Relaxed structures from a DFT study of these cases:
- tricarbonyl(trimethylenemethane)ruthenium adsorbed on a full inhibitor layer of aniline (bound by aniline → C6H6N* + H*; 2.7 per nm²) on bare NiSi(010), in the setting Pnma, whose b is the shortest axis
- the reaction Ru(tmm)(CO)3 → Ru(tmm)(CO)2* + CO* (Ru(tmm)(CO)3 = tricarbonyl(trimethylenemethane)ruthenium) at a full inhibitor layer of aniline (bound by aniline → C6H6N* + H*; 2.7 per nm²) on bare NiSi(010), in the setting Pnma, whose b is the shortest axis
- tricarbonyl(trimethylenemethane)ruthenium adsorbed on a full inhibitor layer of aniline (bound by aniline → C6H6N* + H*; 2.7 per nm²), less one molecule per cell, on bare NiSi(010), in the setting Pnma, whose b is the shortest axis
- the reaction Ru(tmm)(CO)3 → Ru(tmm)(CO)2* + CO* (Ru(tmm)(CO)3 = tricarbonyl(trimethylenemethane)ruthenium) at a full inhibitor layer of aniline (bound by aniline → C6H6N* + H*; 2.7 per nm²), less one molecule per cell, on bare NiSi(010), in the setting Pnma, whose b is the shortest axis

They can include metastable forms and reference structures, such as a clean host or a free molecule. Learned potentials proposed many of the starting structures, and made any amorphous part.

A slab (C25H27N3Ni40O3RuSi40), relaxed in r2SCAN+rVV10 with the first 32 atoms held:
139
Lattice="10.1792 0 0 0 11.0949 0 0 0 27.5" pbc="T T F"
Si 4.181 0.468 6
Si 9.271 0.468 6
Si 1.636 2.305 6
Si 6.726 2.305 6
Ni 5.048 3.819 6
Ni 10.138 3.819 6
Ni 2.503 4.502 6
Ni 7.593 4.502 6
Si 4.181 6.016 6
Si 9.271 6.016 6
Si 1.636 7.853 6
Si 6.726 7.853 6
Ni 5.048 9.367 6
Ni 10.138 9.367 6
Ni 2.503 10.049 6
Ni 7.593 10.049 6
Ni 2.586 1.045 7.674
Ni 7.676 1.045 7.674
Ni 0.041 1.728 7.674
Ni 5.131 1.728 7.674
Si 3.453 3.242 7.674
Si 8.543 3.242 7.674
Si 0.908 5.079 7.674
Si 5.998 5.079 7.674
Ni 2.586 6.593 7.674
Ni 7.676 6.593 7.674
Ni 0.041 7.276 7.674
Ni 5.131 7.276 7.674
Si 3.453 8.79 7.674
Si 8.543 8.79 7.674
Si 0.908 10.626 7.674
Si 5.998 10.626 7.674
Si 1.607 2.417 9.243
Si 4.226 0.39 9.282
Si 9.221 0.398 9.285
Si 6.739 2.325 9.315
Ni 5.057 3.842 9.322
Ni 2.51 4.557 9.344
Si 1.64 7.844 9.341
Ni 5.05 9.314 9.313
Ni 10.116 9.319 9.322
Ni 10.096 3.866 9.375
Ni 7.57 4.523 9.393
Si 4.211 6.041 9.355
Si 9.233 6.069 9.383
Si 6.742 7.788 9.401
Ni 2.491 10.005 9.361
Ni 7.558 9.997 9.39
Ni 2.56 1.036 10.692
Ni 0.031 1.676 10.86
Ni 5.164 1.723 10.931
Si 3.51 3.193 10.928
Ni 7.649 1.034 11.014
Si 8.507 3.144 10.985
Si 0.916 5.178 11.007
Ni 2.618 6.646 11.028
Si 0.818 10.633 10.96
Si 5.912 10.629 11.021
Si 5.977 5.088 11.113
Ni 0.081 7.283 11.084
Ni 5.141 7.266 11.082
Si 8.569 8.734 11.061
Si 3.544 8.828 11.082
Ni 7.692 6.614 11.203
Ni 10.167 3.715 12.326
Ni 2.46 4.387 12.398
Ni 7.53 10.057 12.429
Ni 2.428 10.217 12.387
Si 4.02 0.648 12.528
Si 1.724 2.239 12.45
Ni 7.598 4.402 12.496
Si 9.266 0.466 12.581
Ni 4.977 3.756 12.629
Si 4.1 5.893 12.634
Si 1.701 8.059 12.627
Ni 10.083 9.434 12.631
Si 6.699 2.27 12.686
Si 9.38 5.857 12.74
Si 6.592 7.977 12.747
Ni 4.948 9.601 12.739
H 9.384 1.146 13.914
H 4.153 6.394 14.042
H 2.087 7.528 13.973
H 8.482 8.607 14.268
H 7.544 10.852 14.417
C 6.469 1.624 14.472
C 9.966 6.305 14.518
N 9.462 8.719 14.536
H 7.581 5.591 14.588
C 6.394 7.392 14.565
N 4.982 3.547 14.693
N 4.732 9.19 14.712
H 1.17 0.339 14.84
H 0.349 4.255 14.756
H 3.737 8.988 14.818
C 6.994 0.462 15.049
H 3.998 3.482 14.951
H 5.311 4.444 15.054
C 0.332 5.231 15.237
C 6.948 6.257 15.172
C 9.949 7.544 15.185
H 9.503 9.515 15.168
H 4.897 10.081 15.18
C 5.707 2.447 15.304
C 5.499 8.134 15.348
H 1.985 2.535 15.518
C 1.481 11.048 15.804
H 1.465 9.969 15.916
O 8.71 2.888 16.229
C 6.818 0.155 16.391
C 2.292 2.115 16.472
C 0.846 5.36 16.521
C 6.693 5.921 16.497
C 0.256 7.675 16.484
C 2.42 0.695 16.578
C 5.593 2.2 16.669
C 9.444 2.151 16.699
C 5.237 7.817 16.675
H 7.212 10.323 16.794
H 7.161 5.039 16.922
H 1.251 4.494 17.031
H 0.183 8.637 16.98
H 2.892 2.747 17.114
C 6.149 1.053 17.219
C 0.804 6.593 17.154
H 4.531 8.422 17.236
H 5.056 2.904 17.295
C 5.847 6.716 17.263
Ru 0.632 1.115 17.565
C 2.652 0.196 17.899
H 2.622 10.22 18.06
H 1.172 6.711 18.167
H 6.049 0.85 18.28
H 5.646 6.471 18.299
C 9.686 10.881 18.352
H 3.282 0.763 18.572
O 9.014 10.093 18.843
C 0.685 2.242 19.098
O 0.772 2.927 20.012

A slab (C25H27N3Ni40O3RuSi40), relaxed in r2SCAN+rVV10 with the first 32 atoms held:
139
Lattice="10.1792 0 0 0 11.0949 0 0 0 27.5" pbc="T T F"
Si 4.181 0.468 6
Si 9.271 0.468 6
Si 1.636 2.305 6
Si 6.726 2.305 6
Ni 5.048 3.819 6
Ni 10.138 3.819 6
Ni 2.503 4.502 6
Ni 7.593 4.502 6
Si 4.181 6.016 6
Si 9.271 6.016 6
Si 1.636 7.853 6
Si 6.726 7.853 6
Ni 5.048 9.367 6
Ni 10.138 9.367 6
Ni 2.503 10.049 6
Ni 7.593 10.049 6
Ni 2.586 1.045 7.674
Ni 7.676 1.045 7.674
Ni 0.041 1.728 7.674
Ni 5.131 1.728 7.674
Si 3.453 3.242 7.674
Si 8.543 3.242 7.674
Si 0.908 5.079 7.674
Si 5.998 5.079 7.674
Ni 2.586 6.593 7.674
Ni 7.676 6.593 7.674
Ni 0.041 7.276 7.674
Ni 5.131 7.276 7.674
Si 3.453 8.79 7.674
Si 8.543 8.79 7.674
Si 0.908 10.626 7.674
Si 5.998 10.626 7.674
Si 1.599 2.415 9.245
Si 4.233 0.39 9.286
Si 9.217 0.403 9.292
Si 6.741 2.315 9.324
Ni 5.061 3.84 9.323
Ni 2.51 4.556 9.341
Si 1.634 7.849 9.335
Ni 5.054 9.316 9.314
Ni 10.111 9.32 9.322
Ni 10.092 3.865 9.376
Ni 7.57 4.522 9.393
Si 4.215 6.042 9.354
Si 9.23 6.072 9.385
Si 6.746 7.79 9.402
Ni 2.491 10.006 9.357
Ni 7.56 9.998 9.398
Ni 2.558 1.03 10.68
Ni 0.027 1.666 10.877
Ni 5.169 1.719 10.944
Si 3.507 3.182 10.915
Ni 7.653 1.037 11.045
Si 8.503 3.142 10.986
Si 0.912 5.18 11.004
Ni 2.617 6.646 11.007
Si 0.811 10.626 10.963
Si 5.921 10.626 11.03
Si 5.98 5.099 11.105
Ni 0.077 7.285 11.089
Ni 5.147 7.277 11.083
Si 8.571 8.746 11.078
Si 3.549 8.838 11.076
Ni 7.692 6.624 11.212
Ni 10.168 3.704 12.314
Si 1.73 2.224 12.445
Ni 2.46 4.381 12.384
Ni 2.424 10.224 12.386
Si 4.014 0.65 12.535
Ni 7.591 4.404 12.494
Ni 7.536 10.064 12.457
Si 9.276 0.463 12.62
Ni 4.971 3.764 12.603
Si 4.096 5.896 12.611
Si 1.714 8.063 12.602
Si 6.698 2.282 12.716
Si 9.37 5.841 12.736
Ni 10.092 9.43 12.652
Ni 4.946 9.604 12.742
Si 6.598 7.992 12.765
H 2.151 7.517 13.922
H 9.387 1.152 13.952
H 4.152 6.379 14.026
H 8.567 8.525 14.38
C 6.421 1.681 14.519
C 10.042 6.249 14.49
H 7.621 5.643 14.631
C 6.383 7.408 14.581
N 9.561 8.659 14.567
H 7.561 10.949 14.559
N 4.912 3.6 14.655
H 0.409 4.183 14.672
N 4.685 9.176 14.701
H 3.69 8.959 14.782
H 3.937 3.651 14.943
H 5.337 4.478 14.965
C 6.933 0.535 15.14
C 0.498 5.168 15.126
C 10.143 7.49 15.141
C 6.946 6.281 15.197
H 9.652 9.45 15.198
H 4.828 10.064 15.183
C 5.564 2.476 15.292
C 5.45 8.124 15.344
H 0.858 1.919 15.406
H 2.617 1.756 15.927
C 1.577 1.499 16.099
C 1.265 5.309 16.274
C 0.717 7.638 16.305
H 9.334 0.465 16.372
C 6.631 0.206 16.457
C 6.648 5.921 16.507
C 5.286 2.187 16.624
C 1.285 0.243 16.714
H 1.755 4.443 16.704
C 5.146 7.783 16.657
H 0.806 8.622 16.748
H 7.114 5.045 16.94
C 1.386 6.561 16.864
H 7.028 10.39 16.892
C 10.083 0.044 17.032
C 5.823 1.049 17.215
H 4.646 2.854 17.192
H 4.403 8.364 17.196
C 5.753 6.684 17.251
H 3.263 0.062 17.583
H 9.786 10.271 17.61
C 2.215 10.919 17.717
H 1.986 6.696 17.757
O 8.85 3.619 17.939
C 9.724 2.894 18.066
H 5.609 0.822 18.253
Ru 0.939 1.596 18.256
H 5.515 6.412 18.273
H 1.993 10.036 18.306
C 2.289 2.793 18.876
O 3.108 3.52 19.217
C 0.39 0.963 19.977
O 0.066 0.547 20.993

A slab (C25H27N3Ni40O3RuSi40), relaxed in r2SCAN+rVV10 with the first 32 atoms held:
139
Lattice="10.1792 0 0 0 11.0949 0 0 0 27.5" pbc="T T F"
Si 4.181 0.468 6
Si 9.271 0.468 6
Si 1.636 2.305 6
Si 6.726 2.305 6
Ni 5.048 3.819 6
Ni 10.138 3.819 6
Ni 2.503 4.502 6
Ni 7.593 4.502 6
Si 4.181 6.016 6
Si 9.271 6.016 6
Si 1.636 7.853 6
Si 6.726 7.853 6
Ni 5.048 9.367 6
Ni 10.138 9.367 6
Ni 2.503 10.049 6
Ni 7.593 10.049 6
Ni 2.586 1.045 7.674
Ni 7.676 1.045 7.674
Ni 0.041 1.728 7.674
Ni 5.131 1.728 7.674
Si 3.453 3.242 7.674
Si 8.543 3.242 7.674
Si 0.908 5.079 7.674
Si 5.998 5.079 7.674
Ni 2.586 6.593 7.674
Ni 7.676 6.593 7.674
Ni 0.041 7.276 7.674
Ni 5.131 7.276 7.674
Si 3.453 8.79 7.674
Si 8.543 8.79 7.674
Si 0.908 10.626 7.674
Si 5.998 10.626 7.674
Si 4.199 0.425 9.283
Si 9.243 0.458 9.306
Si 1.624 2.39 9.261
Si 6.744 2.366 9.315
Ni 10.109 3.84 9.343
Si 4.192 6.008 9.345
Ni 5.048 9.327 9.305
Ni 10.129 9.337 9.33
Ni 2.502 10.012 9.347
Ni 5.029 3.844 9.355
Ni 2.483 4.526 9.365
Ni 7.577 4.523 9.413
Si 9.254 6.024 9.383
Si 1.627 7.816 9.354
Si 6.739 7.782 9.381
Ni 7.581 10.018 9.35
Ni 2.598 1.083 10.798
Ni 0.082 1.765 10.94
Ni 5.123 1.777 10.922
Si 0.878 10.706 10.897
Si 5.962 10.673 10.928
Ni 7.66 1.092 10.98
Ni 2.574 6.539 11.015
Ni 5.156 7.249 11.036
Si 3.504 8.724 11.02
Si 8.543 8.672 10.968
Si 3.417 3.249 11.071
Si 8.606 3.25 11.087
Si 0.856 5.049 11.122
Si 5.977 5.083 11.124
Ni 0.057 7.196 11.099
Ni 7.693 6.588 11.201
Ni 7.546 10.025 12.329
Ni 10.11 9.39 12.384
Ni 2.469 10.108 12.355
Si 9.263 0.426 12.46
Si 4.236 0.539 12.506
Si 6.652 2.282 12.637
Ni 7.589 4.462 12.57
Si 4.08 5.92 12.63
Si 1.682 7.965 12.56
Ni 5.014 9.521 12.572
Si 1.626 2.236 12.663
Ni 4.981 3.811 12.666
Ni 2.396 4.39 12.701
Si 6.642 7.936 12.749
Ni 10.059 3.869 12.842
Si 9.282 6.106 12.961
C 2.628 0.764 13.475
H 9.449 0.887 13.863
H 4.142 6.593 13.94
H 1.973 7.568 13.961
O 2.208 10.872 14.191
N 9.776 9.236 14.33
H 8.766 9.377 14.265
H 7.505 10.802 14.29
C 6.438 1.562 14.397
C 9.482 3.358 14.559
H 7.279 5.502 14.617
C 6.291 7.405 14.554
N 4.781 9.326 14.585
N 4.949 3.454 14.678
H 10.178 10.082 14.727
H 3.958 3.217 14.815
C 9.582 6.837 14.819
H 3.781 9.37 14.789
H 5.175 10.2 14.938
C 7.037 0.434 14.962
Ru 1.274 3.203 14.97
C 2.081 4.92 15.038
O 8.483 3.178 15.16
H 5.084 4.342 15.167
C 6.669 6.215 15.171
C 9.975 8.133 15.201
C 5.749 2.406 15.268
C 5.39 8.206 15.267
H 1.042 0.442 15.613
O 2.516 5.849 15.585
H 9.03 5.015 15.8
C 9.451 5.987 15.93
C 0.545 1.308 16.024
H 3.222 1.445 16.094
H 9.651 1.277 16.166
C 7.049 0.196 16.328
C 2.69 2.325 16.44
C 6.259 5.876 16.455
C 0.237 8.472 16.479
C 5.815 2.231 16.647
C 4.972 7.893 16.554
H 0.573 9.489 16.658
H 7.52 10.396 16.723
C 1.316 2.204 16.803
H 6.614 4.952 16.9
H 3.273 3.062 16.978
C 0.697 3.44 17.118
H 4.261 8.541 17.056
C 6.477 1.135 17.182
C 9.774 6.331 17.235
C 5.42 6.729 17.162
H 5.331 2.943 17.305
H 9.804 3.462 17.266
C 0.155 7.564 17.515
H 1.277 4.221 17.59
H 9.595 5.619 18.03
H 5.09 6.476 18.163
H 6.519 0.998 18.256
H 0.469 7.833 18.517

A slab (C25H27N3Ni40O3RuSi40), relaxed in r2SCAN+rVV10 with the first 32 atoms held:
139
Lattice="10.1792 0 0 0 11.0949 0 0 0 27.5" pbc="T T F"
Si 4.181 0.468 6
Si 9.271 0.468 6
Si 1.636 2.305 6
Si 6.726 2.305 6
Ni 5.048 3.819 6
Ni 10.138 3.819 6
Ni 2.503 4.502 6
Ni 7.593 4.502 6
Si 4.181 6.016 6
Si 9.271 6.016 6
Si 1.636 7.853 6
Si 6.726 7.853 6
Ni 5.048 9.367 6
Ni 10.138 9.367 6
Ni 2.503 10.049 6
Ni 7.593 10.049 6
Ni 2.586 1.045 7.674
Ni 7.676 1.045 7.674
Ni 0.041 1.728 7.674
Ni 5.131 1.728 7.674
Si 3.453 3.242 7.674
Si 8.543 3.242 7.674
Si 0.908 5.079 7.674
Si 5.998 5.079 7.674
Ni 2.586 6.593 7.674
Ni 7.676 6.593 7.674
Ni 0.041 7.276 7.674
Ni 5.131 7.276 7.674
Si 3.453 8.79 7.674
Si 8.543 8.79 7.674
Si 0.908 10.626 7.674
Si 5.998 10.626 7.674
Si 4.197 0.423 9.286
Si 9.248 0.459 9.307
Si 1.623 2.384 9.266
Si 6.747 2.366 9.313
Ni 10.11 3.838 9.343
Si 4.193 6.006 9.344
Si 1.63 7.82 9.349
Ni 5.049 9.328 9.308
Ni 10.128 9.34 9.332
Ni 2.498 10.012 9.35
Ni 7.582 10.021 9.344
Ni 5.029 3.843 9.355
Ni 2.483 4.523 9.366
Ni 7.577 4.521 9.415
Si 9.252 6.022 9.378
Si 6.739 7.786 9.38
Ni 2.594 1.079 10.806
Ni 0.084 1.761 10.949
Ni 5.128 1.777 10.914
Si 0.871 10.696 10.918
Si 5.979 10.666 10.935
Ni 7.667 1.089 10.978
Ni 2.572 6.539 11.012
Ni 5.155 7.246 11.038
Si 3.505 8.723 11.021
Si 8.533 8.688 10.977
Si 3.415 3.242 11.07
Si 8.612 3.252 11.092
Si 0.848 5.06 11.115
Si 5.975 5.08 11.125
Ni 0.052 7.214 11.078
Ni 7.687 6.595 11.192
Ni 10.083 9.379 12.422
Ni 7.541 10.013 12.37
Ni 2.48 10.114 12.357
Si 9.255 0.414 12.465
Si 4.252 0.538 12.497
Si 1.678 7.966 12.547
Si 6.658 2.282 12.629
Ni 7.593 4.471 12.569
Si 4.075 5.916 12.63
Ni 5.017 9.515 12.57
Si 1.629 2.235 12.683
Ni 4.979 3.802 12.665
Ni 2.391 4.394 12.688
Ni 10.06 3.896 12.845
Si 6.644 7.925 12.759
Si 9.284 6.152 12.939
C 2.657 0.773 13.475
H 9.454 0.889 13.863
H 4.103 6.592 13.939
H 1.961 7.588 13.957
O 2.276 10.878 14.22
H 7.526 10.75 14.263
C 6.441 1.518 14.373
N 10.071 9.346 14.386
C 9.467 3.344 14.542
C 6.254 7.373 14.547
H 7.191 5.445 14.58
N 4.789 9.323 14.586
H 0.8 9.771 14.593
N 4.923 3.387 14.666
H 9.405 10.061 14.67
H 3.932 3.14 14.786
C 9.517 6.92 14.791
H 3.796 9.412 14.8
C 7.046 0.386 14.929
H 5.224 10.181 14.932
Ru 1.257 3.234 14.979
C 2.02 4.967 15.044
O 8.469 3.135 15.134
C 6.589 6.161 15.141
C 5.728 2.338 15.249
H 5.041 4.266 15.172
C 9.857 8.206 15.245
C 5.36 8.181 15.259
H 8.967 5.037 15.636
O 2.413 5.92 15.58
H 1.076 0.473 15.684
C 9.288 6.029 15.854
C 0.554 1.341 16.054
H 9.658 1.287 16.169
H 3.209 1.538 16.187
C 7.043 0.127 16.292
C 6.147 5.804 16.41
C 2.658 2.42 16.497
C 4.911 7.851 16.532
C 5.778 2.142 16.626
C 9.992 8.534 16.597
H 7.509 10.321 16.678
C 1.279 2.278 16.834
H 6.476 4.866 16.844
H 0.094 9.553 16.846
H 3.22 3.183 17.022
H 4.209 8.507 17.036
C 0.619 3.503 17.108
C 5.317 6.662 17.121
C 6.449 1.046 17.153
H 9.722 3.498 17.224
C 9.386 6.34 17.2
H 5.273 2.832 17.29
H 1.162 4.312 17.579
C 9.759 7.61 17.594
H 9.152 5.582 17.937
H 4.965 6.396 18.111
H 6.479 0.893 18.225
H 9.856 7.881 18.639

A slab (C19H20N2Ni40O3RuSi40), relaxed in r2SCAN+rVV10 with the first 32 atoms held:
125
Lattice="10.1792 0 0 0 11.0949 0 0 0 25" pbc="T T F"
Si 4.181 0.468 6
Si 9.271 0.468 6
Si 1.636 2.305 6
Si 6.726 2.305 6
Ni 5.048 3.819 6
Ni 10.138 3.819 6
Ni 2.503 4.502 6
Ni 7.593 4.502 6
Si 4.181 6.016 6
Si 9.271 6.016 6
Si 1.636 7.853 6
Si 6.726 7.853 6
Ni 5.048 9.367 6
Ni 10.138 9.367 6
Ni 2.503 10.049 6
Ni 7.593 10.049 6
Ni 2.586 1.045 7.674
Ni 7.676 1.045 7.674
Ni 0.041 1.728 7.674
Ni 5.131 1.728 7.674
Si 3.453 3.242 7.674
Si 8.543 3.242 7.674
Si 0.908 5.079 7.674
Si 5.998 5.079 7.674
Ni 2.586 6.593 7.674
Ni 7.676 6.593 7.674
Ni 0.041 7.276 7.674
Ni 5.131 7.276 7.674
Si 3.453 8.79 7.674
Si 8.543 8.79 7.674
Si 0.908 10.626 7.674
Si 5.998 10.626 7.674
Si 4.176 0.265 9.17
Si 9.253 0.265 9.184
Si 1.621 2.499 9.173
Si 6.731 2.496 9.176
Ni 5.037 9.248 9.342
Ni 5.017 3.935 9.37
Ni 10.096 3.934 9.379
Ni 2.485 4.608 9.362
Ni 7.571 4.622 9.396
Si 4.183 6.109 9.4
Si 9.259 6.133 9.431
Si 1.64 7.767 9.399
Ni 10.12 9.257 9.351
Ni 2.463 9.934 9.379
Ni 7.546 9.917 9.408
Si 6.738 7.728 9.452
Ni 2.555 1.058 10.548
Ni 5.129 1.703 10.544
Ni 7.648 1.055 10.597
Ni 0.026 1.684 10.587
Si 3.423 3.141 10.876
Si 8.507 3.15 10.889
Si 0.835 10.655 10.947
Si 5.909 10.681 10.941
Si 0.931 5.076 11.18
Si 6.008 5.056 11.221
Ni 2.6 6.638 11.15
Ni 5.113 7.231 11.185
Ni 0.071 7.269 11.191
Si 8.572 8.818 11.223
Si 3.586 8.917 11.209
Ni 7.678 6.651 11.32
Ni 5.013 3.369 12.449
Ni 10.109 3.414 12.421
Ni 7.555 10.439 12.444
Si 9.341 0.801 12.519
Si 4.223 0.968 12.5
Si 1.669 1.865 12.521
Si 6.853 1.981 12.536
Ni 2.479 10.538 12.451
Ni 2.419 4.097 12.551
Ni 7.593 4.216 12.561
Si 1.731 8.267 12.649
Si 4.094 5.613 12.695
Ni 10.096 9.641 12.728
Si 9.332 5.727 12.792
Si 6.562 8.211 12.761
Ni 4.983 9.87 12.782
H 2.204 7.732 13.967
H 4.294 6.118 14.086
H 8.512 8.492 14.266
C 10.056 6.265 14.494
N 9.48 8.687 14.52
H 7.533 5.826 14.583
C 6.347 7.623 14.576
H 0.554 4.241 14.732
N 4.76 9.492 14.755
H 3.757 9.438 14.927
H 7.261 0.141 15.021
C 10.089 7.534 15.111
C 0.57 5.241 15.164
C 6.86 6.455 15.156
H 9.442 9.444 15.197
H 5.083 10.347 15.211
H 8.213 2.421 15.29
C 5.413 8.333 15.341
O 4.421 2.872 15.722
C 7.453 11.068 16.078
C 8.401 2.187 16.332
C 5.233 2.338 16.323
C 1.289 5.445 16.333
C 0.604 7.738 16.303
C 6.493 6.033 16.425
H 7.325 10.052 16.44
C 5.03 7.921 16.612
C 8.394 0.82 16.749
H 0.61 8.733 16.742
H 1.833 4.624 16.783
H 6.914 5.117 16.824
H 9.011 2.897 16.88
C 1.303 6.708 16.911
C 5.576 6.77 17.165
H 4.29 8.497 17.159
Ru 6.561 1.519 17.449
H 1.848 6.892 17.829
C 8.485 0.607 18.161
H 5.277 6.445 18.154
C 5.361 0.348 18.362
H 8.373 10.695 18.545
C 6.527 2.944 18.715
H 9.09 1.282 18.754
O 4.659 10.716 18.901
O 6.535 3.803 19.473

A slab (C19H20N2Ni40O3RuSi40), relaxed in r2SCAN+rVV10 with the first 32 atoms held:
125
Lattice="10.1792 0 0 0 11.0949 0 0 0 25" pbc="T T F"
Si 4.181 0.468 6
Si 9.271 0.468 6
Si 1.636 2.305 6
Si 6.726 2.305 6
Ni 5.048 3.819 6
Ni 10.138 3.819 6
Ni 2.503 4.502 6
Ni 7.593 4.502 6
Si 4.181 6.016 6
Si 9.271 6.016 6
Si 1.636 7.853 6
Si 6.726 7.853 6
Ni 5.048 9.367 6
Ni 10.138 9.367 6
Ni 2.503 10.049 6
Ni 7.593 10.049 6
Ni 2.586 1.045 7.674
Ni 7.676 1.045 7.674
Ni 0.041 1.728 7.674
Ni 5.131 1.728 7.674
Si 3.453 3.242 7.674
Si 8.543 3.242 7.674
Si 0.908 5.079 7.674
Si 5.998 5.079 7.674
Ni 2.586 6.593 7.674
Ni 7.676 6.593 7.674
Ni 0.041 7.276 7.674
Ni 5.131 7.276 7.674
Si 3.453 8.79 7.674
Si 8.543 8.79 7.674
Si 0.908 10.626 7.674
Si 5.998 10.626 7.674
Si 4.176 0.265 9.171
Si 9.253 0.265 9.184
Si 1.621 2.498 9.174
Si 6.731 2.496 9.177
Ni 5.037 9.249 9.341
Ni 5.017 3.935 9.37
Ni 10.097 3.935 9.38
Ni 2.485 4.608 9.362
Ni 7.571 4.622 9.395
Si 4.181 6.109 9.399
Si 9.26 6.133 9.43
Si 6.737 7.728 9.449
Si 1.64 7.768 9.398
Ni 10.12 9.257 9.351
Ni 2.463 9.935 9.38
Ni 7.546 9.917 9.408
Ni 2.556 1.057 10.55
Ni 5.129 1.702 10.545
Ni 7.649 1.055 10.598
Ni 0.027 1.684 10.588
Si 3.423 3.14 10.876
Si 8.507 3.149 10.889
Si 0.836 10.655 10.947
Si 5.907 10.681 10.942
Si 0.934 5.078 11.181
Si 6.007 5.057 11.219
Ni 2.6 6.642 11.15
Ni 5.112 7.231 11.182
Ni 0.072 7.27 11.189
Si 8.571 8.818 11.222
Si 3.59 8.923 11.213
Ni 7.677 6.65 11.315
Ni 5.011 3.371 12.449
Ni 10.111 3.417 12.418
Ni 7.554 10.437 12.443
Si 9.34 0.801 12.518
Si 4.221 0.971 12.503
Si 1.669 1.865 12.523
Si 6.852 1.98 12.536
Ni 2.478 10.539 12.455
Ni 2.42 4.096 12.552
Ni 7.591 4.217 12.56
Si 4.093 5.616 12.695
Si 1.732 8.268 12.652
Ni 10.095 9.639 12.725
Si 9.329 5.729 12.786
Si 6.562 8.212 12.757
Ni 4.983 9.874 12.788
H 2.198 7.73 13.971
H 4.294 6.122 14.085
H 8.513 8.504 14.272
C 10.041 6.26 14.493
N 9.485 8.688 14.52
H 7.51 5.807 14.557
C 6.358 7.625 14.572
H 0.509 4.227 14.736
N 4.802 9.518 14.773
H 7.308 0.149 15.033
H 3.802 9.484 14.969
C 6.862 6.45 15.144
C 10.08 7.528 15.113
C 0.531 5.226 15.171
H 9.459 9.445 15.197
H 5.151 10.37 15.216
H 8.279 2.423 15.298
C 5.448 8.351 15.352
O 4.479 2.908 15.707
C 7.487 11.081 16.094
C 8.453 2.193 16.344
C 5.283 2.372 16.316
C 0.581 7.72 16.315
C 1.233 5.418 16.352
C 6.518 6.039 16.423
H 7.35 10.066 16.458
C 5.086 7.949 16.633
C 8.432 0.828 16.768
H 1.756 4.587 16.811
H 6.935 5.118 16.815
H 0.592 8.713 16.757
H 9.065 2.9 16.894
C 1.257 6.68 16.931
C 5.631 6.794 17.18
H 4.365 8.536 17.193
Ru 6.6 1.548 17.452
H 1.791 6.855 17.858
C 8.51 0.621 18.181
H 5.351 6.479 18.178
C 5.386 0.396 18.371
H 8.386 10.713 18.57
C 6.575 2.977 18.714
H 9.119 1.293 18.775
O 4.675 10.774 18.913
O 6.592 3.835 19.472

A slab (C19H20N2Ni40O3RuSi40), relaxed in r2SCAN+rVV10 with the first 32 atoms held:
125
Lattice="10.1792 0 0 0 11.0949 0 0 0 25" pbc="T T F"
Si 4.181 0.468 6
Si 9.271 0.468 6
Si 1.636 2.305 6
Si 6.726 2.305 6
Ni 5.048 3.819 6
Ni 10.138 3.819 6
Ni 2.503 4.502 6
Ni 7.593 4.502 6
Si 4.181 6.016 6
Si 9.271 6.016 6
Si 1.636 7.853 6
Si 6.726 7.853 6
Ni 5.048 9.367 6
Ni 10.138 9.367 6
Ni 2.503 10.049 6
Ni 7.593 10.049 6
Ni 2.586 1.045 7.674
Ni 7.676 1.045 7.674
Ni 0.041 1.728 7.674
Ni 5.131 1.728 7.674
Si 3.453 3.242 7.674
Si 8.543 3.242 7.674
Si 0.908 5.079 7.674
Si 5.998 5.079 7.674
Ni 2.586 6.593 7.674
Ni 7.676 6.593 7.674
Ni 0.041 7.276 7.674
Ni 5.131 7.276 7.674
Si 3.453 8.79 7.674
Si 8.543 8.79 7.674
Si 0.908 10.626 7.674
Si 5.998 10.626 7.674
Si 4.175 0.409 9.285
Si 9.27 0.418 9.307
Si 1.639 2.338 9.304
Si 6.725 2.337 9.313
Ni 5.037 3.845 9.346
Ni 10.128 3.829 9.34
Si 9.244 6.038 9.347
Si 1.649 7.871 9.324
Ni 5.02 9.33 9.332
Ni 10.132 9.34 9.32
Ni 2.505 4.518 9.351
Ni 7.571 4.523 9.372
Si 4.209 6.033 9.352
Si 6.719 7.82 9.372
Ni 2.487 10.028 9.376
Ni 7.571 10.019 9.382
Ni 2.583 1.027 10.926
Ni 7.675 1.027 10.949
Ni 0.071 1.685 10.936
Ni 5.137 1.704 10.888
Si 8.573 3.17 10.939
Si 3.453 3.165 10.974
Si 0.898 5.179 10.972
Ni 2.616 6.636 10.962
Ni 0.068 7.279 11.018
Si 8.566 8.732 11.022
Si 0.878 10.607 11.025
Si 5.928 10.627 10.997
Si 5.952 5.135 11.094
Ni 7.689 6.619 11.111
Ni 5.127 7.295 11.08
Si 3.485 8.837 11.164
Ni 10.122 3.821 12.377
Ni 2.414 4.44 12.382
Ni 7.621 4.47 12.42
Ni 7.547 10.066 12.402
Si 6.762 2.406 12.456
Si 9.29 0.412 12.579
Si 4.139 0.504 12.591
Si 1.616 2.313 12.649
Ni 4.978 3.779 12.554
Si 4.086 5.915 12.632
Si 1.638 7.928 12.594
Ni 10.068 9.36 12.604
Si 9.345 5.972 12.725
Si 6.672 7.916 12.715
Ni 5.02 9.525 12.728
Ni 2.394 10.154 12.711
H 1.876 7.296 13.912
C 3.804 1.708 14.045
H 4.042 6.462 14.015
C 9.977 1.272 14.215
H 7.271 5.269 14.333
O 4.427 2.707 14.38
H 8.503 8.966 14.369
C 6.418 7.247 14.48
N 9.508 8.838 14.526
C 9.638 6.368 14.574
C 2.163 10.098 14.617
Ru 1.972 0.988 14.736
N 5.194 9.332 14.777
O 9.236 1.92 14.915
H 9.65 4.249 14.923
C 6.67 5.953 14.938
H 5.894 10.051 14.956
H 9.809 9.614 15.112
C 9.707 7.602 15.233
H 4.337 9.619 15.24
C 5.606 8.048 15.291
C 9.739 5.228 15.386
O 2.278 9.216 15.405
H 2.677 3.396 15.975
C 1.851 2.706 16.098
H 0.855 3.117 16.102
C 6.139 5.467 16.124
H 6.334 4.442 16.416
H 4.215 1.495 16.513
C 5.077 7.59 16.49
C 3.34 0.861 16.566
C 9.909 7.685 16.607
C 0.964 0.556 16.751
H 10.139 0.953 16.799
C 2.061 1.461 16.767
C 9.903 5.302 16.762
C 5.342 6.291 16.907
H 3.486 10.94 16.918
H 4.418 8.231 17.066
H 9.963 8.663 17.073
H 1.131 10.64 17.102
H 9.949 4.395 17.353
C 10.004 6.54 17.379
H 4.907 5.921 17.828
H 10.141 6.616 18.451
